Relaxed structures from a DFT study of the reaction H2O* → OH* + H* on Rh(111) precovered with 7.9 O per nm²

They can include metastable forms and reference structures, such as a clean host or a free molecule. Learned potentials proposed many of the starting structures, and made any amorphous part.

A slab (O8Rh64), relaxed in rev-vdW-DF2 with the first 32 atoms held:
72
Lattice="10.7803 0 0 -5.3901 9.336 0 0 0 22.5" pbc="T T F"
Rh 0 1.556 6
Rh 2.695 1.556 6
Rh 5.39 1.556 6
Rh 8.085 1.556 6
Rh -1.347 3.89 6
Rh 1.347 3.89 6
Rh 4.043 3.89 6
Rh 6.738 3.89 6
Rh -2.695 6.224 6
Rh 0 6.224 6
Rh 2.695 6.224 6
Rh 5.39 6.224 6
Rh -4.043 8.558 6
Rh -1.348 8.558 6
Rh 1.348 8.558 6
Rh 4.043 8.558 6
Rh 1.347 0.778 8.2
Rh 4.043 0.778 8.2
Rh 6.738 0.778 8.2
Rh 9.433 0.778 8.2
Rh 0 3.112 8.2
Rh 2.695 3.112 8.2
Rh 5.39 3.112 8.2
Rh 8.085 3.112 8.2
Rh -1.347 5.446 8.2
Rh 1.347 5.446 8.2
Rh 4.043 5.446 8.2
Rh 6.738 5.446 8.2
Rh -2.695 7.78 8.2
Rh 0 7.78 8.2
Rh 2.695 7.78 8.2
Rh 5.39 7.78 8.2
Rh -1.347 2.337 10.33
Rh 5.397 4.666 10.341
Rh 1.343 6.998 10.338
Rh -2.694 9.334 10.335
Rh 8.082 0.013 10.366
Rh 1.35 2.33 10.394
Rh 4.045 2.333 10.376
Rh 6.745 2.334 10.376
Rh -2.689 4.67 10.394
Rh -0.007 4.665 10.385
Rh 2.699 4.666 10.388
Rh -4.04 7.005 10.395
Rh -1.345 6.998 10.352
Rh 4.041 7.002 10.392
Rh -5.386 9.334 10.389
Rh -0.009 9.313 10.395
Rh 5.383 1.512 12.512
Rh 0.006 1.553 12.635
Rh 2.726 1.585 12.572
Rh 1.398 3.877 12.65
Rh 4.054 3.865 12.58
Rh 6.679 3.933 12.642
Rh -2.692 6.249 12.564
Rh 2.669 6.247 12.633
Rh 5.401 6.235 12.58
Rh -4.063 8.546 12.589
Rh 4.065 8.523 12.65
Rh 1.333 8.619 12.59
Rh 8.026 1.593 12.698
Rh -1.383 3.895 12.679
Rh -0.039 6.239 12.663
Rh -1.314 8.58 12.735
O 2.588 0.089 13.837
O 9.45 0.741 13.845
O 2.63 7.827 13.845
O 0.053 3.104 13.853
O 7.985 3.176 13.896
O 5.28 4.736 13.875
O 1.355 5.438 13.86
O -1.438 6.947 13.9
